Relaxed crystal structures

Ni2AuSn2Sb2 (R-3m), relaxed in r2SCAN:
{"group": "R-3m", "cell": {"a": 4.304, "c": 26.495}, "sites": [["Ni", "6c", 0, 0, 0.1025], ["Au", "3a", 0, 0, 0], ["Sn", "6c", 0, 0, 0.3864], ["Sb", "6c", 0, 0, 0.2032]]}

Ni2SnGe (Pmn21), relaxed in r2SCAN:
{"group": "Pmn2_1", "cell": {"a": 3.507, "b": 5.756, "c": 5.912}, "sites": [["Ni", "2a", 0, 0.7865, 0.2], ["Ni", "2a", 0, 0.2262, 0.3246], ["Ge", "2a", 0, 0.9388, 0.6005], ["Sn", "2a", 0, 0.4491, 0.9244]]}

Ni4SnGe3 (Pm), relaxed in r2SCAN:
{"group": "Pm", "cell": {"a": 5.444, "b": 3.514, "c": 5.928, "beta": 89.91}, "sites": [["Ni", "1a", 0.02, 0, 0.208], ["Ni", "1a", 0.5067, 0, 0.3099], ["Ni", "1b", 0.4878, 0.5, 0.6705], ["Ni", "1b", 0.0235, 0.5, 0.7985], ["Ge", "1a", 0.1978, 0, 0.5827], ["Ge", "1b", 0.3085, 0.5, 0.0926], ["Ge", "1b", 0.8117, 0.5, 0.4131], ["Sn", "1a", 0.6994, 0, 0.9073]]}

Ni4SnGe2Si (Pm), relaxed in r2SCAN:
{"group": "Pm", "cell": {"a": 5.321, "b": 3.529, "c": 5.906, "beta": 90.08}, "sites": [["Ni", "1a", 0.018, 0, 0.214], ["Ni", "1a", 0.5258, 0, 0.3113], ["Ni", "1b", 0.5032, 0.5, 0.6596], ["Ni", "1b", 0.026, 0.5, 0.7889], ["Ge", "1a", 0.2046, 0, 0.5797], ["Ge", "1b", 0.3108, 0.5, 0.0965], ["Si", "1b", 0.8228, 0.5, 0.4112], ["Sn", "1a", 0.7027, 0, 0.9033]]}

CoNi3Ge3Sb (Pm), relaxed in r2SCAN:
{"group": "Pm", "cell": {"a": 5.235, "b": 3.609, "c": 6.047, "beta": 90.36}, "sites": [["Ni", "1a", 0.02, 0, 0.208], ["Co", "1a", 0.5126, 0, 0.2832], ["Ni", "1b", 0.5005, 0.5, 0.667], ["Ni", "1b", 0.0215, 0.5, 0.7712], ["Ge", "1a", 0.2128, 0, 0.5683], ["Ge", "1b", 0.3002, 0.5, 0.0865], ["Ge", "1b", 0.8066, 0.5, 0.3924], ["Sb", "1a", 0.7086, 0, 0.8971]]}

CoNi3Ge3Sb (Pm), no spin, relaxed in r2SCAN:
{"group": "Pm", "cell": {"a": 5.322, "b": 3.563, "c": 5.976, "beta": 90.22}, "sites": [["Ni", "1a", 0.02, 0, 0.208], ["Co", "1a", 0.5117, 0, 0.2982], ["Ni", "1b", 0.4973, 0.5, 0.6722], ["Ni", "1b", 0.0235, 0.5, 0.7885], ["Ge", "1a", 0.2069, 0, 0.5758], ["Ge", "1b", 0.306, 0.5, 0.0977], ["Ge", "1b", 0.8084, 0.5, 0.4033], ["Sb", "1a", 0.7027, 0, 0.9061]]}

CoNi3Ge3Sb (Pm), relaxed in r2SCAN:
{"group": "Pm", "cell": {"a": 5.366, "b": 3.543, "c": 5.94, "beta": 90}, "sites": [["Co", "1a", 0.02, 0, 0.208], ["Ni", "1a", 0.5147, 0, 0.3096], ["Ni", "1b", 0.4999, 0.5, 0.6759], ["Ni", "1b", 0.0257, 0.5, 0.8036], ["Ge", "1a", 0.1999, 0, 0.5814], ["Ge", "1b", 0.3, 0.5, 0.1084], ["Ge", "1b", 0.8248, 0.5, 0.4117], ["Sb", "1a", 0.7032, 0, 0.9126]]}

Ni3RhGe3Sb (Pm), relaxed in r2SCAN:
{"group": "Pm", "cell": {"a": 5.416, "b": 3.586, "c": 6.096, "beta": 90.36}, "sites": [["Ni", "1a", 0.02, 0, 0.208], ["Rh", "1a", 0.5127, 0, 0.299], ["Ni", "1b", 0.5004, 0.5, 0.6754], ["Ni", "1b", 0.0245, 0.5, 0.7833], ["Ge", "1a", 0.2039, 0, 0.5821], ["Ge", "1b", 0.2973, 0.5, 0.0835], ["Ge", "1b", 0.8231, 0.5, 0.4131], ["Sb", "1a", 0.711, 0, 0.9007]]}

Ni3IrGe3Sb (Pm), relaxed in r2SCAN:
{"group": "Pm", "cell": {"a": 5.333, "b": 3.642, "c": 6.16, "beta": 90.79}, "sites": [["Ni", "1a", 0.02, 0, 0.208], ["Ir", "1a", 0.514, 0, 0.2861], ["Ni", "1b", 0.5068, 0.5, 0.6664], ["Ni", "1b", 0.0273, 0.5, 0.7685], ["Ge", "1a", 0.2109, 0, 0.5777], ["Ge", "1b", 0.2942, 0.5, 0.0767], ["Ge", "1b", 0.8243, 0.5, 0.4033], ["Sb", "1a", 0.7177, 0, 0.89]]}
